Relaxed structures: Fm-3m SrO(100) on P-1 HfZrO4(001) [baddeleyite (001)]

2 cells of SrO(100) on 1 of HfZrO4(001), with [010] along [100]; the film is strained by +0.9% and −0.6% in the plane and +0.2% along its normal. The learned potential PET-MAD placed the film on the substrate, for up to three pairs of terminations. DFT then relaxed up to 6 Å on each side of the interface, with the rest of the substrate held and the rest of the film rigid, and the same atoms of each slab alone.

The interface (8 Hf, 46 O, 14 Sr and 8 Zr atoms), relaxed in r2SCAN+rVV10:
76
Lattice="5.1182 0 0 0.0125 5.1936 0 0 0 51.2" pbc="T T F"
O 2.811 3.72 6.721
O 5.106 1.075 7.064
Zr 1.569 5.01 7.617
Hf 3.939 2.479 7.899
O 0.357 3.677 8.38
O 2.361 1.356 8.787
O 2.75 3.999 9.291
O 4.689 1.725 9.828
Hf 1.266 2.856 10.203
Zr 3.507 0.26 10.584
O 0.067 4.308 10.948
O 1.918 1.36 11.544
O 2.393 3.861 11.853
O 4.216 0.894 12.539
Zr 0.838 4.999 12.815
Hf 3.048 2.41 13.243
O 4.775 3.48 13.52
O 1.483 1.296 14.223
O 1.979 3.943 14.439
O 3.805 1.758 15.143
Hf 0.415 2.828 15.42
Zr 2.624 0.239 15.848
O 4.364 4.344 16.123
O 1.045 1.368 16.835
O 1.555 3.859 17.051
O 3.354 0.883 17.763
Zr 5.094 4.988 18.038
Hf 2.185 2.399 18.466
O 3.913 3.469 18.744
O 0.621 1.284 19.447
O 1.117 3.932 19.663
O 2.943 1.747 20.367
Hf 4.67 2.817 20.644
Zr 1.762 0.228 21.072
O 3.502 4.333 21.347
O 0.192 1.351 22.036
O 0.687 3.844 22.319
O 2.487 0.855 22.996
Zr 4.225 4.971 23.282
Hf 1.31 2.36 23.688
O 3.078 3.412 23.928
O 4.914 1.231 24.597
O 0.313 3.89 25.05
O 2.122 1.677 25.63
Hf 3.773 2.78 25.84
Zr 0.998 0.2 26.374
O 2.899 4.392 26.623
O 4.863 1.698 27.102
O 0.954 5.06 28.47
Sr 3.495 0.078 28.869
Sr 0.905 2.64 29.012
O 3.345 2.649 29.284
O 3.469 0.038 31.605
O 0.881 2.615 31.616
Sr 3.453 2.635 31.618
Sr 0.904 0.027 31.657
O 0.893 0.029 34.187
Sr 3.452 0.029 34.187
Sr 0.899 2.626 34.187
O 3.458 2.626 34.187
Sr 0.893 0.029 36.765
O 3.452 0.029 36.765
O 0.899 2.626 36.765
Sr 3.458 2.626 36.765
O 0.893 0.029 39.344
Sr 3.452 0.029 39.344
Sr 0.899 2.626 39.344
O 3.458 2.626 39.344
Sr 0.893 0.03 41.923
O 3.45 0.027 41.922
O 0.897 2.624 41.922
Sr 3.458 2.627 41.923
O 0.891 0.021 44.402
O 3.457 2.618 44.402
Sr 3.45 0.027 44.471
Sr 0.898 2.624 44.471

The strained slab of Fm-3m SrO(100) alone (14 O and 14 Sr atoms), relaxed in r2SCAN+rVV10:
28
Lattice="5.1182 0 0 0.0125 5.1936 0 0 0 28.8" pbc="T T F"
Sr 3.458 0.029 6.711
Sr 0.905 2.626 6.711
O 0.899 0.027 6.768
O 3.464 2.623 6.768
O 3.458 0.029 9.228
O 0.905 2.626 9.228
Sr 0.899 0.03 9.253
Sr 3.465 2.627 9.253
O 0.9 0.03 11.821
Sr 3.459 0.03 11.821
Sr 0.906 2.627 11.821
O 3.465 2.627 11.821
Sr 0.9 0.03 14.4
O 3.459 0.03 14.4
O 0.906 2.627 14.4
Sr 3.465 2.627 14.4
O 0.9 0.03 16.979
Sr 3.459 0.03 16.979
Sr 0.906 2.627 16.979
O 3.465 2.627 16.979
Sr 0.9 0.032 19.558
O 3.457 0.028 19.557
O 0.904 2.625 19.557
Sr 3.466 2.628 19.558
O 0.898 0.022 22.037
O 3.464 2.619 22.037
Sr 3.458 0.028 22.105
Sr 0.905 2.625 22.105

The interface (8 Hf, 46 O, 14 Sr and 8 Zr atoms), relaxed in r2SCAN+rVV10:
76
Lattice="5.1182 0 0 0.0125 5.1936 0 0 0 51.2" pbc="T T F"
O 3.239 4.133 6.742
O 0.469 1.612 7.062
Hf 2.005 2.866 7.666
Zr 4.379 0.219 7.871
O 0.769 4.178 8.406
O 2.803 1.336 8.802
O 3.156 3.843 9.325
O 5.11 0.973 9.842
Zr 1.675 5.004 10.235
Hf 3.931 2.415 10.618
O 0.477 3.546 10.982
O 2.356 1.329 11.569
O 2.816 3.974 11.885
O 4.668 1.769 12.557
Hf 1.277 2.839 12.834
Zr 3.487 0.25 13.262
O 0.108 4.355 13.537
O 1.907 1.379 14.249
O 2.418 3.871 14.465
O 4.216 0.894 15.177
Zr 0.838 4.999 15.452
Hf 3.048 2.41 15.88
O 4.775 3.48 16.157
O 1.483 1.296 16.861
O 1.979 3.943 17.077
O 3.805 1.758 17.781
Hf 0.415 2.828 18.058
Zr 2.624 0.239 18.486
O 4.364 4.344 18.761
O 1.045 1.368 19.473
O 1.555 3.859 19.689
O 3.354 0.883 20.401
Zr 5.094 4.988 20.676
Hf 2.185 2.399 21.104
O 3.913 3.469 21.381
O 0.628 1.284 22.061
O 1.112 3.938 22.348
O 2.935 1.764 23.016
Hf 4.655 2.826 23.299
Zr 1.75 0.252 23.713
O 3.539 4.385 23.956
O 0.235 1.401 24.624
O 0.756 3.895 25.096
O 2.549 0.932 25.663
Zr 4.21 5.011 25.9
Hf 1.438 2.406 26.387
O 3.296 3.387 26.64
O 0.182 0.936 27.123
O 1.38 2.744 28.476
Sr 3.94 2.518 28.872
Sr 1.359 5.15 29.007
O 3.8 5.122 29.266
Sr 1.35 2.57 31.642
O 3.913 2.554 31.595
O 1.33 5.176 31.605
Sr 3.901 5.153 31.606
O 1.339 2.565 34.173
Sr 3.898 2.565 34.173
Sr 1.345 5.162 34.173
O 3.905 5.162 34.173
Sr 1.339 2.565 36.752
O 3.898 2.565 36.752
O 1.345 5.162 36.752
Sr 3.905 5.162 36.752
O 1.339 2.565 39.331
Sr 3.898 2.565 39.331
Sr 1.345 5.162 39.331
O 3.905 5.162 39.331
Sr 1.339 2.566 41.91
O 3.896 2.563 41.909
O 1.343 5.16 41.909
Sr 3.905 5.163 41.91
O 1.337 2.557 44.389
O 3.903 5.154 44.389
Sr 3.897 2.563 44.458
Sr 1.344 5.16 44.458
